Relaxed surfaces of MgTi (P4/nmm)

Miller indices refer to the conventional cell with roughly a = 2.9 Å, c = 18.8 Å. A slab's termination, or an adsorbate's site, needn't be the most stable one. Unless it was free, the lattice is the bulk crystal's, which may come from another functional.

A (001) slab (4 Mg and 4 Ti atoms, net moment 0.8 μB), relaxed in r2SCAN:
8
Lattice="2.9508 0 0 0 2.9508 0 0 0 30.2939" pbc="T T F"
Mg 2.213 2.213 7.385
Mg 0.738 0.738 9.815
Ti 2.213 2.213 12.165
Ti 0.738 0.738 14.099
Ti 2.213 2.213 16.195
Ti 0.738 0.738 18.129
Mg 2.213 2.213 20.479
Mg 0.738 0.738 22.909

A (105) slab (20 Mg and 20 Ti atoms, net moment 5 μB), relaxed in r2SCAN with the first 14 atoms held:
40
Lattice="2.9508 0 0 0 23.2815 0 0 0 25.7235" pbc="T T F"
Ti 2.213 11.611 10.758
Mg 0.738 14.38 11.118
Mg 2.213 17.205 11.526
Mg 0.738 20.008 11.915
Mg 2.213 22.834 12.322
Ti 0.738 2.321 12.683
Ti 2.213 4.742 12.76
Ti 0.738 7.319 12.964
Ti 2.213 9.741 13.04
Mg 0.738 12.51 13.401
Mg 2.213 15.335 13.808
Mg 0.738 18.138 14.198
Mg 2.213 20.964 14.605
Ti 0.738 0.451 14.966
Mg 0.738 0.733 7.301
Mg 2.213 3.369 7.622
Ti 0.738 5.962 8.268
Ti 2.213 8.388 8.351
Ti 0.738 10.937 8.488
Ti 2.213 13.426 8.719
Mg 0.738 16.246 8.707
Mg 2.213 19.088 9.093
Mg 0.738 21.859 9.518
Mg 2.213 1.394 10.017
Ti 0.738 4.098 10.363
Ti 2.213 6.588 10.521
Ti 0.738 9.097 10.617
Ti 2.213 2.965 15.107
Ti 0.738 5.473 15.202
Ti 2.213 7.963 15.361
Mg 0.738 10.668 15.706
Mg 2.213 13.485 16.206
Mg 0.738 16.255 16.63
Mg 2.213 19.097 17.016
Ti 0.738 21.917 17.004
Ti 2.213 1.124 17.235
Ti 0.738 3.673 17.372
Ti 2.213 6.1 17.455
Mg 0.738 8.692 18.102
Mg 2.213 11.329 18.422

A (106) slab (20 Mg and 20 Ti atoms, net moment 11.1 μB), relaxed in r2SCAN with the first 17 atoms held:
40
Lattice="2.9508 0 0 0 25.2548 0 0 0 26.6647" pbc="T T F"
Ti 0.738 16.62 11.366
Mg 2.213 6.293 11.559
Ti 2.213 19.025 11.661
Ti 0.738 21.573 12.097
Mg 0.738 9.05 12.2
Ti 2.213 23.978 12.392
Mg 2.213 11.827 12.861
Mg 0.738 1.448 13.002
Ti 0.738 14.551 13.47
Mg 2.213 4.224 13.663
Ti 2.213 16.956 13.765
Ti 0.738 19.504 14.202
Mg 0.738 6.981 14.304
Ti 2.213 21.909 14.497
Mg 2.213 9.758 14.965
Mg 0.738 24.634 15.106
Ti 0.738 12.483 15.575
Mg 2.213 10.773 7.359
Mg 0.738 13.431 7.823
Mg 2.213 16.056 8.506
Mg 2.213 8.488 9.421
Ti 0.738 18.566 9.369
Ti 2.213 21.074 9.75
Mg 0.738 11.239 10.089
Ti 0.738 23.52 10.084
Ti 2.213 0.744 10.529
Mg 2.213 13.951 10.701
Mg 0.738 3.531 10.772
Mg 2.213 2.077 15.907
Ti 2.213 14.942 15.913
Ti 0.738 17.421 16.318
Mg 0.738 4.823 16.516
Ti 2.213 19.891 16.652
Mg 0.738 22.481 17.126
Mg 2.213 7.643 17.167
Ti 0.738 10.445 17.415
Ti 2.213 12.927 17.882
Ti 0.738 15.37 18.227
Ti 2.213 17.847 18.624
Mg 0.738 20.345 19.331
